Relaxed surfaces of CrTe (Fm-3m)

Miller indices refer to the conventional cell with roughly a = 5.7 Å. A slab's termination, or an adsorbate's site, needn't be the most stable one. Unless it was free, the lattice is the bulk crystal's, which may come from another functional.

A (100) slab (5 Cr and 5 Te atoms, net moment 20 μB), relaxed in r2SCAN:
10
Lattice="4.0536 0 0 0 4.0536 0 0 0 25.7452" pbc="T T F"
Te 2.027 2.027 7.071
Cr 0 0 7.248
Cr 2.027 2.027 9.906
Te 0 0 10.062
Cr 0 0 12.873
Te 2.027 2.027 12.873
Te 0 0 15.683
Cr 2.027 2.027 15.839
Cr 0 0 18.497
Te 2.027 2.027 18.674

A (210) slab (8 Cr and 8 Te atoms, net moment 32 μB), relaxed in r2SCAN:
16
Lattice="5.7326 0 0 -2.8663 6.4092 0 0 0 23.2529" pbc="T T F"
Te 2.866 0.065 7.121
Cr 0 0.098 7.412
Te 0 2.625 8.432
Cr 2.866 2.429 8.522
Cr 0 5.192 9.601
Te 2.866 5.003 9.732
Cr 0 1.306 10.904
Te 2.866 1.222 11.104
Te 0 3.905 12.149
Cr 2.866 3.821 12.349
Te 0 0.124 13.52
Cr 0 6.344 13.652
Cr 0 2.699 14.73
Te 2.866 2.502 14.821
Cr 2.866 5.03 15.841
Te 0 5.062 16.132

A (110) slab (14 Cr and 14 Te atoms, net moment 56 μB), relaxed in r2SCAN:
28
Lattice="5.7326 0 0 0 8.1071 0 0 0 28.4674" pbc="T T F"
Te 2.866 0.021 7.164
Cr 0 0.015 7.439
Cr 2.866 1.888 9.214
Te 0 2.078 9.209
Te 0 6.057 9.225
Cr 2.866 6.242 9.192
Te 2.866 4.076 11.038
Cr 0 0.007 11.128
Cr 0 4.067 11.198
Te 2.866 8.105 11.329
Te 0 2.016 13.2
Cr 2.866 2.07 13.211
Cr 2.866 6.046 13.226
Te 0 6.105 13.194
Cr 0 0.035 15.242
Cr 0 4.01 15.256
Te 2.866 4.065 15.267
Te 2.866 8.083 15.273
Te 0 6.083 17.139
Cr 2.866 2.013 17.27
Cr 2.866 6.073 17.339
Te 0 2.004 17.429
Te 2.866 0.023 19.243
Te 2.866 4.002 19.259
Cr 0 4.192 19.253
Cr 0 7.946 19.275
Cr 2.866 6.066 21.029
Te 0 6.059 21.303
